Relaxed point defects in SrTa4O11 (P6322)

Each is one defect in a periodic cell, named by the atoms that it adds and removes. Nearby atoms may have rearranged, and its site needn't be the most stable one. Unless it was free, the lattice is the bulk crystal's, which may come from another functional.

O in place of one Sr atom (O67Sr5Ta24, charge -4), loosely relaxed in r2SCAN:
96
Lattice="9.3949 5.4242 0 0 10.8483 0 0 0 12.356" pbc="T T T"
Ta 1.107 2.027 0.027
Ta 4.26 3.415 0.01
O 2.266 6.784 0.003
Ta 1.21 8.883 0.032
O 1.638 10.826 0.01
O 7.875 11.002 0.028
Ta 7.423 12.968 0.032
O 8.617 14.854 0.03
O 2.245 4 0.058
Ta 0.761 5.372 0.062
Ta 4.195 7.191 0.083
O 5.426 12.408 0.055
O 9.231 9.002 0.349
O 3.262 9.042 0.374
O 6.26 3.759 0.477
O 6.502 8.82 1.573
O 1.609 1.927 1.869
O 4.086 3.128 1.93
O 0.595 5.819 1.915
O 7.03 5.95 1.875
O 4.553 7.247 1.883
O 1.031 8.533 1.932
O 3.838 11.179 1.874
O 7.812 12.95 1.97
Ta 3.113 1.817 3.072
Sr 6.292 3.815 3.114
Ta 0.002 7.21 3.102
Ta 6.781 7.562 3.118
Sr 3.29 8.967 3.064
O 8.222 8.536 3.203
O 1.624 7.395 4.25
O 2.595 11.137 4.213
O 4.776 12.892 4.24
O 2.206 3.027 4.259
O 5.445 5.769 4.308
O 5.485 8.541 4.302
O 8.743 11.288 4.311
O 8.473 14.004 4.305
O 7.833 6.58 4.549
O 3.251 8.957 5.715
O 6.327 3.718 5.795
O 9.283 8.909 5.834
Ta 1.907 3.386 6.114
O 1.448 5.36 6.114
Ta 5.199 5.455 6.103
O 0.93 9.344 6.128
Ta 2.419 10.782 6.15
Ta 8.586 10.79 6.142
O 4.653 10.881 6.149
Ta 5.17 12.879 6.14
O 0.944 1.316 6.155
O 3.883 3.98 6.163
Ta 8.393 7.06 6.239
Ta 1.957 7.397 6.17
Ta 5.273 8.956 6.194
O 7.067 12.272 6.17
Ta 8.309 14.238 6.229
O 3.729 6.624 6.306
O 6.978 9.701 6.283
O 6.279 7.189 6.604
O 3.169 12.639 6.59
O 8.245 5.251 6.734
O 0.008 7.185 6.674
O 2.523 10.473 8.042
O 1.58 3.411 8.068
O 5.635 5.066 8.091
O 8.444 7.699 8.146
O 2.146 7.759 8.107
O 4.731 8.85 8.083
O 8.789 10.509 8.105
O 5.282 13.178 8.086
O 7.816 14.091 8.158
Sr 3.099 1.816 9.2
Ta 6.236 3.631 9.244
Sr 6.246 7.207 9.262
Ta 3.134 8.998 9.297
Ta 9.375 9.02 9.257
Sr 9.388 12.613 9.334
O 0.974 2.349 10.426
O 4.661 3.4 10.428
O 4.07 7.756 10.434
O 1.526 8.832 10.444
O 7.759 8.868 10.368
O 3.587 10.563 10.378
O 0.599 5.073 10.468
O 6.894 5.082 10.453
O 7.197 13.206 10.492
O 5.552 9.957 11.796
O 3.098 1.833 11.863
O 0.012 7.264 11.942
O 6.23 7.255 11.898
O 4.503 5.335 12.248
O 8.76 6.608 12.236
Ta 7.187 9.151 12.256
Ta 3.96 10.924 12.305
Ta 7.246 5.517 12.354

O in place of one Sr atom (O67Sr5Ta24, charge +3, atomic moments summing to 2.5 μB), loosely relaxed in r2SCAN:
96
Lattice="9.3949 5.4242 0 0 10.8483 0 0 0 12.356" pbc="T T T"
O 2.282 3.952 0.024
Ta 4.209 10.823 0.018
Ta 0.794 5.386 0.102
O 1.354 10.93 0.08
O 5.698 9.641 0.218
O 3.153 9.045 0.35
O 6.262 3.634 0.44
O 9.373 8.998 0.538
O 4.121 3.063 1.911
O 6.825 5.788 1.92
O 4.474 7.333 1.909
O 0.993 8.582 1.884
O 3.723 11.216 1.874
O 7.862 12.891 1.894
O 1.532 1.839 1.96
O 0.666 5.797 1.982
O 7.236 8.537 2.199
Ta 0.078 7.299 3.029
Ta 5.864 6.999 3.086
O 8.283 8.391 3.085
Sr 3.109 9.12 3.09
Ta 3.229 12.686 3.148
Sr 6.322 14.4 3.091
O 7.887 7.415 3.973
O 2.233 3.105 4.198
O 8.615 11.256 4.221
O 5.464 5.631 4.269
O 1.586 7.453 4.266
O 5.297 8.437 4.256
O 2.56 11.21 4.281
O 4.8 12.83 4.295
O 8.441 13.872 4.31
O 9.351 9.045 5.632
O 3.14 9.026 5.739
O 6.278 14.469 5.827
O 8.047 5.541 5.953
Ta 1.938 3.421 6.08
O 7.003 11.955 6.111
O 0.873 1.481 6.192
O 3.763 4.169 6.191
O 1.437 5.423 6.165
O 3.88 6.814 6.227
Ta 1.945 7.393 6.191
Ta 5.124 8.81 6.208
O 7.093 9.35 6.216
O 0.863 9.535 6.209
O 4.664 10.78 6.199
Ta 8.565 10.808 6.239
Ta 2.353 10.879 6.18
Ta 5.247 12.685 6.197
Ta 8.355 14.51 6.162
Ta 5.212 5.348 6.27
Ta 8.298 7.472 6.296
O 6.285 7.134 6.537
O 3.205 12.69 6.587
O 9.338 12.689 6.596
O 1.579 3.46 8.068
O 5.584 5.083 8.115
O 8.47 7.712 8.123
O 2.156 7.811 8.092
O 4.731 8.809 8.096
O 2.568 10.54 8.113
O 8.73 10.511 8.123
O 5.378 13.157 8.085
O 7.878 14.373 8.052
Ta 0.115 3.676 9.272
Sr 6.248 7.221 9.265
Sr 0.03 7.266 9.276
Ta 3.13 9.079 9.263
Sr 3.178 12.66 9.26
Ta 6.297 14.439 9.27
O 0.943 2.303 10.415
O 4.713 3.383 10.44
O 6.856 5.116 10.44
O 4.062 7.707 10.415
O 7.779 8.903 10.407
O 7.283 13.224 10.422
O 0.652 5.058 10.468
O 1.559 8.925 10.451
O 3.858 10.478 10.482
O 0.066 7.275 11.948
O 3.135 12.593 11.934
O 6.189 7.3 12.004
Ta 7.483 8.874 12.233
Ta 1.121 2.006 12.308
Ta 4.249 3.408 12.342
O 4.701 5.371 12.308
Ta 7.067 5.458 12.323
O 2.352 6.598 12.339
O 8.518 6.883 12.317
Ta 4.099 7.251 12.26
Ta 1.084 9.04 12.336
O 7.982 10.864 12.347
O 5.552 12.258 12.323
O 8.549 14.929 12.327
Ta 7.461 12.864 12.354

O in place of one Sr atom (O67Sr5Ta24, charge +1, atomic moments summing to 0.9 μB), loosely relaxed in r2SCAN:
96
Lattice="9.3949 5.4242 0 0 10.8483 0 0 0 12.356" pbc="T T T"
Ta 1.132 1.966 0.047
O 2.317 3.987 0.004
O 8.518 6.86 0
Ta 1.089 9 0.023
Ta 4.214 10.826 0.045
O 1.354 10.878 0.008
Ta 7.472 12.867 0.01
Ta 0.805 5.386 0.078
O 5.704 9.632 0.218
O 3.168 9.035 0.36
O 6.261 3.63 0.452
O 9.365 9.014 0.477
O 1.563 1.96 1.918
O 4.119 3.069 1.912
O 0.7 5.802 1.918
O 6.819 5.783 1.931
O 4.473 7.329 1.911
O 0.978 8.524 1.882
O 3.784 11.189 1.891
O 7.849 12.844 1.91
O 7.245 8.536 2.195
Ta 3.091 1.859 3.07
Ta 5.861 6.999 3.087
Ta 0.026 7.168 3.111
O 8.293 8.399 3.087
Sr 3.073 9.113 3.081
Sr 6.299 14.374 3.098
O 7.89 7.425 3.981
O 5.288 8.435 4.246
O 2.248 3.127 4.263
O 5.461 5.633 4.268
O 1.591 7.452 4.266
O 2.52 11.221 4.269
O 8.744 11.222 4.262
O 4.742 12.847 4.294
O 8.455 13.957 4.287
O 3.136 9.026 5.729
O 9.363 9.028 5.7
O 6.28 3.637 5.815
O 8.036 5.552 5.966
Ta 1.944 3.429 6.104
Ta 8.533 10.842 6.135
Ta 8.362 14.514 6.133
O 0.871 1.466 6.213
O 3.789 4.17 6.245
O 1.491 5.434 6.175
O 3.899 6.822 6.216
Ta 1.951 7.38 6.187
Ta 5.116 8.818 6.209
O 7.075 9.359 6.173
O 0.862 9.546 6.212
O 4.638 10.787 6.186
Ta 2.357 10.886 6.17
O 6.955 11.978 6.169
Ta 5.211 12.712 6.156
Ta 5.231 5.35 6.281
Ta 8.301 7.476 6.321
O 6.286 7.147 6.545
O 3.191 12.685 6.609
O 9.336 12.703 6.582
O 7.864 14.371 8.047
O 1.616 3.442 8.104
O 5.598 5.106 8.128
O 8.468 7.696 8.143
O 2.159 7.801 8.084
O 4.729 8.811 8.09
O 2.558 10.533 8.117
O 8.78 10.487 8.068
O 5.339 13.191 8.084
Sr 0.009 7.25 9.241
Ta 0.138 3.693 9.268
Sr 6.254 7.226 9.265
Ta 3.111 9.082 9.28
Sr 3.154 12.652 9.293
Ta 6.292 14.421 9.253
O 4.707 3.391 10.446
O 0.652 5.1 10.432
O 6.86 5.113 10.446
O 4.089 7.707 10.405
O 7.762 8.913 10.39
O 7.272 13.219 10.42
O 0.943 2.357 10.464
O 1.57 8.869 10.45
O 3.856 10.466 10.486
O 0.057 7.266 11.928
O 3.145 12.58 11.947
O 6.201 7.298 11.997
Ta 7.488 8.878 12.211
Ta 4.244 3.411 12.346
O 4.723 5.38 12.318
Ta 7.067 5.447 12.325
O 2.368 6.61 12.288
Ta 4.11 7.26 12.25
O 7.97 10.869 12.326
O 5.554 12.26 12.323
O 8.538 14.9 12.344

O in place of one Sr atom (O67Sr5Ta24, charge -1, atomic moments summing to 0.9 μB), loosely relaxed in r2SCAN:
96
Lattice="9.3949 5.4242 0 0 10.8483 0 0 0 12.356" pbc="T T T"
Ta 1.079 1.913 0.02
O 2.376 4.11 0.016
O 2.352 6.777 0.002
Ta 1.138 8.866 0.026
O 1.572 10.809 0.008
Ta 3.994 10.88 0.019
Ta 0.883 5.379 0.063
O 9.362 9.022 0.3
O 6.254 3.646 0.44
O 3.16 9.027 0.425
O 7.152 8.442 1.713
O 1.54 1.995 1.88
O 4.081 3.091 1.917
O 0.632 5.752 1.905
O 6.869 5.778 1.892
O 4.677 7.435 1.901
O 0.966 8.479 1.909
O 3.742 11.201 1.91
O 7.815 12.848 1.917
Ta 6.238 7.312 3.009
Ta 3.044 1.868 3.078
Sr 6.269 3.626 3.089
Sr 3.106 9.059 3.079
Ta 9.386 12.562 3.1
O 7.856 8.502 3.812
O 8.12 7.2 4.194
O 2.156 3.075 4.299
O 5.701 5.805 4.256
O 1.583 7.421 4.259
O 5.277 8.479 4.265
O 2.502 11.197 4.258
O 8.775 11.191 4.306
O 4.704 12.87 4.264
O 8.433 13.91 4.268
O 6.277 3.631 5.745
O 3.152 9.024 5.729
O 9.375 8.989 5.874
O 3.906 4.127 6.148
Ta 5.367 5.444 6.141
O 7.947 5.417 6.143
Ta 5.157 12.796 6.14
Ta 2.017 3.523 6.15
O 1.582 5.438 6.17
O 3.921 6.785 6.188
Ta 1.989 7.393 6.172
Ta 5.155 8.887 6.191
O 0.841 9.446 6.166
O 6.999 9.539 6.19
Ta 2.333 10.843 6.165
O 4.658 10.838 6.169
Ta 8.495 10.823 6.163
O 7.012 12.16 6.179
Ta 8.311 14.335 6.152
O 0.821 1.269 6.268
Ta 8.396 7.322 6.372
O 3.152 1.829 6.594
O 6.335 7.227 6.561
O 9.384 12.64 6.613
O 1.598 3.424 8.092
O 5.68 5.108 8.052
O 2.165 7.772 8.083
O 4.718 8.822 8.082
O 2.534 10.505 8.087
O 8.779 10.487 8.095
O 5.288 13.218 8.068
O 7.85 14.264 8.069
O 8.484 7.648 8.192
Ta 6.264 3.619 9.236
Sr 3.137 1.811 9.255
Ta 0.08 3.673 9.317
Sr 6.253 7.225 9.279
Ta 3.112 9.054 9.279
Sr 9.387 12.655 9.263
O 0.986 2.342 10.442
O 4.679 3.428 10.434
O 0.669 5.11 10.433
O 6.87 5.081 10.434
O 4.091 7.755 10.432
O 1.554 8.823 10.441
O 7.8 8.873 10.375
O 3.724 10.514 10.441
O 7.221 13.205 10.428
O 3.104 1.817 11.916
O 0.017 7.213 11.924
O 6.262 7.249 11.881
O 4.668 5.421 12.346
Ta 7.15 5.44 12.342
O 8.664 6.64 12.304
Ta 4.235 7.326 12.313
Ta 7.351 9.015 12.272
O 5.496 9.619 12.286
O 7.808 10.911 12.326
O 8.589 14.854 12.35
Ta 4.255 3.45 12.35
O 5.456 12.276 12.354
Ta 7.407 12.861 12.353

O in place of one Sr atom (O67Sr5Ta24, charge -3, atomic moments summing to 0.9 μB), loosely relaxed in r2SCAN:
96
Lattice="9.3949 5.4242 0 0 10.8483 0 0 0 12.356" pbc="T T T"
Ta 1.113 2.009 0.026
Ta 4.261 3.416 0.006
O 2.27 4.006 0.041
O 2.29 6.786 0.026
Ta 1.203 8.874 0.029
O 1.64 10.821 0
O 5.429 12.379 0.031
Ta 7.422 12.943 0.013
O 8.613 14.848 0.012
Ta 0.791 5.376 0.056
Ta 4.218 7.225 0.066
O 9.273 9.009 0.345
O 3.233 9.029 0.407
O 6.26 3.727 0.453
O 6.706 8.778 1.67
O 1.602 1.931 1.871
O 4.085 3.107 1.927
O 0.599 5.806 1.907
O 6.96 5.858 1.886
O 4.678 7.337 1.899
O 1.006 8.526 1.926
O 3.822 11.177 1.893
O 7.808 12.921 1.947
Ta 3.095 1.818 3.08
Sr 6.273 3.727 3.105
Ta 6.547 7.399 3.093
O 8.181 8.393 3.128
Sr 3.23 8.991 3.073
Ta 9.39 12.62 3.097
O 2.567 11.145 4.234
O 4.756 12.872 4.247
O 2.194 3.033 4.272
O 5.56 5.809 4.282
O 1.607 7.406 4.252
O 5.408 8.522 4.294
O 8.741 11.271 4.306
O 8.462 13.99 4.286
O 7.838 6.822 4.494
O 3.226 8.975 5.734
O 6.301 3.702 5.765
O 9.305 8.944 5.833
Ta 1.924 3.414 6.123
O 1.467 5.38 6.132
Ta 5.24 5.461 6.114
Ta 8.573 10.808 6.147
Ta 5.154 12.877 6.144
O 0.919 1.326 6.184
O 3.897 3.998 6.151
O 3.761 6.633 6.23
Ta 8.388 7.138 6.247
Ta 1.962 7.399 6.173
Ta 5.25 8.96 6.188
O 0.905 9.362 6.151
O 6.976 9.69 6.229
Ta 2.393 10.795 6.167
O 4.645 10.884 6.166
O 7.065 12.282 6.18
Ta 8.296 14.246 6.205
O 8.151 5.287 6.556
O 6.274 7.207 6.601
O 3.159 12.65 6.608
O 0.006 7.194 6.671
O 1.581 3.42 8.08
O 5.635 5.083 8.069
O 2.175 7.745 8.103
O 8.437 7.71 8.141
O 4.734 8.842 8.084
O 2.52 10.473 8.067
O 8.769 10.507 8.105
O 5.288 13.196 8.09
O 7.832 14.164 8.144
Sr 3.108 1.814 9.223
Ta 6.242 3.636 9.238
Sr 6.253 7.221 9.266
Ta 3.145 9.006 9.296
Ta 9.392 9.036 9.265
Sr 9.392 12.627 9.312
O 0.959 2.334 10.427
O 4.663 3.431 10.431
O 1.548 8.825 10.443
O 7.766 8.87 10.387
O 3.655 10.543 10.393
O 0.618 5.077 10.455
O 6.886 5.097 10.452
O 4.09 7.754 10.463
O 7.198 13.21 10.467
O 3.103 1.827 11.865
O 0.019 7.255 11.926
O 6.249 7.258 11.927
O 5.537 9.86 11.972
O 4.527 5.359 12.314
Ta 7.238 5.489 12.346
O 8.743 6.613 12.297
Ta 7.246 9.117 12.278
Ta 3.961 10.91 12.33
O 7.878 10.981 12.353

O in place of one Ta atom (O67Sr6Ta23, charge +1, atomic moments summing to 1.7 μB), loosely relaxed in r2SCAN:
96
Lattice="9.3949 5.4242 0 0 10.8483 0 0 0 12.356" pbc="T T T"
Ta 1.107 1.823 0.022
Ta 7.065 5.453 0.01
O 8.5 6.862 0.014
Ta 1.024 9.002 0.002
O 7.838 10.835 0
Ta 7.334 12.878 0.008
O 1.412 10.837 0.062
O 0.06 3.586 0.412
O 2.824 8.448 0.414
O 6.319 3.667 0.609
O 1.526 2.035 1.919
O 4.05 3.141 1.937
O 0.617 5.789 1.907
O 6.948 5.817 1.944
O 4.724 7.408 1.862
O 0.794 8.613 1.938
O 7.166 8.599 1.879
O 7.765 12.788 1.936
O 3.885 11.173 2.246
Sr 3.109 8.979 2.982
Ta 3.119 1.929 3.119
Sr 6.271 3.643 3.143
Ta 6.268 7.242 3.101
Sr 9.38 9.087 3.124
Ta 9.331 12.688 3.075
O 1.598 7.408 4.22
O 7.853 7.481 4.247
O 2.131 3.129 4.307
O 5.652 5.778 4.274
O 5.26 8.496 4.25
O 2.548 11.212 4.266
O 8.763 11.208 4.285
O 4.679 12.978 4.34
O 8.434 13.944 4.295
O 3.115 9.027 5.743
O 9.389 9.069 5.774
O 6.3 14.484 5.803
O 7.934 5.47 6.142
Ta 1.988 7.324 6.082
O 0.836 1.397 6.188
Ta 2.001 3.474 6.219
O 3.907 4.084 6.221
O 1.637 5.419 6.182
Ta 5.349 5.424 6.181
O 3.905 6.782 6.163
Ta 8.297 7.397 6.164
Ta 5.122 8.885 6.155
O 7.007 9.492 6.161
O 0.825 9.552 6.219
O 4.633 10.844 6.187
Ta 2.337 10.866 6.194
Ta 8.44 10.861 6.185
O 6.958 12.108 6.207
Ta 5.143 12.818 6.211
Ta 8.348 14.426 6.191
O 6.273 7.223 6.577
O 9.387 12.665 6.575
O 3.148 1.822 6.675
O 1.601 3.428 8.142
O 5.683 5.121 8.078
O 2.133 7.678 8.081
O 8.423 7.77 8.076
O 4.692 8.785 8.075
O 8.77 10.504 8.078
O 5.314 13.226 8.124
O 7.889 14.294 8.082
O 2.59 10.491 8.171
Sr 6.263 7.26 9.246
Ta 3.054 8.866 9.176
Ta 6.302 3.66 9.251
Ta 9.393 9.008 9.258
Sr 9.364 12.63 9.25
Sr 3.14 1.847 9.353
O 4.725 3.49 10.436
O 0.603 5.063 10.442
O 6.903 5.133 10.441
O 3.99 7.635 10.407
O 1.544 8.931 10.437
O 7.781 8.883 10.428
O 7.259 13.227 10.443
O 0.853 2.273 10.452
O 4.08 10.469 10.487
O 4.451 10.44 11.775
O 2.936 2.184 11.94
O 0.086 7.244 11.926
O 6.238 7.318 11.922
O 5.267 9.344 12.064
Ta 4.41 3.372 12.349
O 2.551 4.586 12.335
O 4.92 5.38 12.348
O 2.564 6.063 12.347
Ta 4.268 7.26 12.325
Ta 7.491 8.837 12.347
O 5.488 12.471 12.339
O 8.491 14.884 12.303
Ta 0.634 5.424 12.352

O in place of one Ta atom (O67Sr6Ta23, charge +3, atomic moments summing to 1.7 μB), loosely relaxed in r2SCAN:
96
Lattice="9.3949 5.4242 0 0 10.8483 0 0 0 12.356" pbc="T T T"
Ta 1.081 9.025 0.02
O 1.433 10.851 0.098
O 5.479 12.514 0.25
O 0.066 3.588 0.392
O 2.889 8.489 0.401
O 6.281 14.411 0.519
O 4.77 7.356 1.825
O 1.562 2.109 1.882
O 4.054 3.279 1.928
O 0.616 5.78 1.887
O 6.944 5.751 1.904
O 0.823 8.569 1.914
O 7.168 8.564 1.853
O 7.786 12.804 1.916
Sr 3.118 8.721 2.969
Ta 3.095 2.174 3.129
Ta 6.302 7.187 3.105
Sr 9.335 9.087 3.111
Ta 9.321 12.665 3.085
Sr 6.311 14.476 3.124
O 3.372 11.062 3.15
O 1.572 7.356 4.227
O 7.875 7.424 4.226
O 5.292 8.45 4.22
O 2.343 11.326 4.198
O 2.12 3.28 4.285
O 5.64 5.747 4.265
O 8.74 11.195 4.266
O 4.661 13.064 4.338
O 8.446 13.942 4.296
O 3.118 9.06 5.657
O 6.291 3.653 5.822
O 9.381 9.041 5.755
O 3.875 6.834 6.144
Ta 1.94 7.383 6.092
Ta 5.135 8.865 6.118
O 7.006 9.474 6.141
O 4.591 10.839 6.139
O 0.89 1.391 6.154
O 3.828 4.159 6.231
O 1.531 5.445 6.212
Ta 5.267 5.424 6.17
O 8.052 5.453 6.151
Ta 8.304 7.367 6.156
Ta 8.473 10.84 6.178
O 6.953 12.075 6.174
Ta 5.172 12.788 6.196
Ta 8.334 14.418 6.185
Ta 1.966 3.49 6.262
O 0.879 9.457 6.25
Ta 2.365 10.843 6.298
O 6.278 7.186 6.552
O 9.348 12.666 6.59
O 3.164 1.841 6.657
O 4.692 8.798 8.045
O 5.651 5.106 8.068
O 2.143 7.657 8.1
O 8.448 7.748 8.06
O 8.743 10.489 8.082
O 5.312 13.212 8.1
O 7.889 14.29 8.095
O 1.597 3.442 8.151
O 2.591 10.498 8.184
Ta 6.302 3.655 9.206
Sr 6.284 7.24 9.208
Ta 3.084 8.819 9.185
Sr 9.361 12.623 9.235
Sr 3.132 1.871 9.333
Ta 9.361 9.016 9.258
O 4.739 3.446 10.434
O 0.598 5.068 10.437
O 6.916 5.099 10.424
O 4.026 7.618 10.379
O 7.767 8.882 10.413
O 7.208 13.167 10.448
O 0.858 2.282 10.451
O 1.586 8.944 10.45
O 4.105 10.489 10.493
O 4.663 10.53 11.705
O 2.952 2.189 11.933
O 0.117 7.264 11.908
O 6.264 7.313 11.898
O 5.309 9.363 12.073
Ta 4.347 3.458 12.303
O 2.564 4.623 12.293
Ta 0.646 5.425 12.341
O 4.944 5.392 12.304
Ta 7.091 5.446 12.335
O 2.577 6.099 12.332
O 8.507 6.845 12.349
Ta 4.308 7.273 12.305
Ta 7.504 8.834 12.343
O 7.855 10.86 12.33
Ta 7.493 12.898 12.328
O 8.495 14.845 12.311
Ta 1.106 1.834 12.353

O in place of one Ta atom (O67Sr6Ta23, charge -1, atomic moments summing to 1.7 μB), loosely relaxed in r2SCAN:
96
Lattice="9.3949 5.4242 0 0 10.8483 0 0 0 12.356" pbc="T T T"
Ta 4.123 3.529 0.013
Ta 0.842 5.44 0.001
Ta 7.023 5.427 0.004
O 4.789 5.474 0.002
Ta 4.174 7.419 0.039
Ta 7.578 8.847 0.003
Ta 1.235 8.869 0.012
O 7.996 10.848 0.022
Ta 7.533 12.9 0.009
O 8.477 14.818 0.036
O 2.431 4.365 0.08
O 5.57 12.049 0.079
O 0.116 3.549 0.422
O 6.174 14.365 0.398
O 3.121 9.024 0.464
O 1.543 1.898 1.897
O 4.065 3.121 1.913
O 0.623 5.771 1.919
O 6.859 5.753 1.921
O 4.677 7.439 1.916
O 0.906 8.5 1.906
O 7.209 8.549 1.908
O 7.779 12.818 1.937
O 3.98 11.169 2.225
Sr 3.131 9.086 3.049
Ta 3.2 12.56 3.017
Sr 0.051 3.594 3.099
Sr 6.234 3.599 3.096
Ta 6.265 7.241 3.099
Ta 9.376 12.646 3.109
O 1.569 7.436 4.244
O 2.135 3.08 4.306
O 5.661 5.755 4.264
O 7.852 7.438 4.255
O 5.277 8.481 4.257
O 2.416 11.194 4.325
O 8.764 11.169 4.271
O 4.69 12.904 4.325
O 8.41 13.922 4.279
O 3.1 9.022 5.748
O 9.368 9.044 5.77
O 6.262 14.455 5.771
Ta 2.019 3.475 6.137
O 3.897 6.729 6.123
Ta 2.013 7.316 6.141
O 0.74 1.33 6.233
O 3.918 4.065 6.213
O 1.605 5.409 6.153
Ta 5.387 5.414 6.178
O 7.825 5.426 6.175
Ta 8.268 7.376 6.185
Ta 5.109 8.898 6.165
O 0.747 9.527 6.216
O 7 9.502 6.171
O 4.665 10.835 6.203
Ta 8.45 10.842 6.184
Ta 2.229 10.853 6.183
O 6.983 12.15 6.2
Ta 5.108 12.792 6.19
Ta 8.278 14.346 6.192
O 3.109 1.798 6.647
O 6.259 7.221 6.575
O 9.375 12.643 6.573
O 2.119 7.7 8.046
O 4.668 8.679 8.019
O 1.565 3.429 8.099
O 5.648 5.105 8.097
O 8.394 7.785 8.088
O 2.494 10.487 8.146
O 8.754 10.518 8.08
O 5.272 13.223 8.11
O 7.832 14.26 8.099
Ta 3.099 8.94 9.229
Sr 9.358 12.64 9.239
Sr 3.103 1.885 9.318
Ta 0.02 3.608 9.258
Ta 6.228 3.617 9.275
Sr 6.266 7.255 9.282
O 3.946 10.554 9.951
O 0.879 2.299 10.44
O 0.643 5.078 10.432
O 6.87 5.109 10.446
O 1.552 8.821 10.414
O 7.797 8.887 10.434
O 7.17 13.154 10.45
O 4.662 3.475 10.46
O 4.103 7.813 10.46
O 3.036 1.961 11.9
O 0.038 7.273 11.871
O 6.201 7.383 11.979
O 5.591 9.685 12.185
Ta 1.158 1.763 12.348
O 2.304 6.82 12.305
O 8.479 6.829 12.34
O 1.275 10.771 12.279
O 4.899 10.871 12.327

O in place of one Ta atom (O67Sr6Ta23, charge -3), loosely relaxed in r2SCAN:
96
Lattice="9.3949 5.4242 0 0 10.8483 0 0 0 12.356" pbc="T T T"
Ta 1.074 5.482 0.007
O 4.946 5.504 0.01
O 5.499 9.179 0.02
O 7.598 10.82 0.013
O 2.674 4.589 0.095
O 8.494 6.898 0.083
O 2.383 7.148 0.104
O 0.159 3.69 0.356
O 6.281 3.679 0.575
O 3.109 9.277 0.58
O 3.647 10.659 0.619
O 1.514 1.91 1.91
O 4.041 3.069 1.936
O 0.683 5.786 1.912
O 6.979 5.789 1.945
O 4.704 7.384 1.942
O 7.263 8.53 1.929
O 0.873 8.558 1.942
O 7.759 12.772 1.928
O 3.73 11.002 2.025
Sr 0.029 3.626 3.036
Ta 3.097 1.801 3.068
Sr 6.247 3.606 3.079
Ta 6.306 7.236 3.06
Sr 3.104 8.915 3.144
Ta 9.36 12.653 3.056
O 2.158 3.044 4.251
O 5.685 5.749 4.264
O 1.53 7.4 4.271
O 7.882 7.448 4.267
O 5.314 8.485 4.274
O 2.555 11.156 4.264
O 8.76 11.152 4.256
O 4.712 12.833 4.261
O 8.39 13.916 4.254
O 0.014 3.61 5.748
O 3.126 9.005 5.741
O 6.27 14.446 5.748
O 3.916 4.052 6.148
O 3.909 6.715 6.141
O 0.76 9.515 6.114
O 0.781 1.332 6.159
Ta 2.015 3.462 6.198
O 1.611 5.39 6.175
Ta 5.383 5.41 6.16
O 7.861 5.422 6.164
Ta 2.021 7.334 6.208
Ta 8.287 7.366 6.172
Ta 5.143 8.901 6.176
O 7.044 9.489 6.184
Ta 2.25 10.832 6.185
O 4.703 10.83 6.18
Ta 8.497 10.838 6.17
O 7.005 12.133 6.173
Ta 5.137 12.782 6.171
Ta 8.296 14.34 6.155
O 6.275 7.215 6.58
O 3.139 12.637 6.589
O 9.378 12.638 6.559
O 2.123 7.739 8.04
O 4.711 8.78 8.046
O 2.452 10.485 8.046
O 1.625 3.389 8.089
O 5.671 5.084 8.057
O 8.442 7.783 8.063
O 8.82 10.506 8.07
O 5.298 13.196 8.076
O 7.878 14.247 8.058
Sr 6.278 7.226 9.231
Ta 0.03 3.603 9.304
Sr 0.027 7.214 9.282
Ta 6.302 14.455 9.267
Ta 3.193 9.11 9.356
Sr 3.189 12.604 9.401
O 3.902 10.484 10.238
O 0.821 2.194 10.371
O 4.707 3.546 10.41
O 0.767 5.048 10.434
O 7.004 5.051 10.384
O 4.056 7.672 10.411
O 1.543 8.874 10.432
O 7.818 8.939 10.39
O 7.209 13.147 10.397
O 6.343 7.19 11.705
O 2.9 2.195 11.888
O 0.01 7.162 11.885
Ta 1.075 1.802 12.33
Ta 4.332 3.473 12.344
Ta 7.088 5.425 12.338
Ta 4.414 7.543 12.329
Ta 1.055 8.867 12.332
Ta 7.388 8.871 12.331
O 1.203 10.804 12.266
O 5.397 12.495 12.285
O 8.523 14.807 12.305
Ta 7.243 12.743 12.351
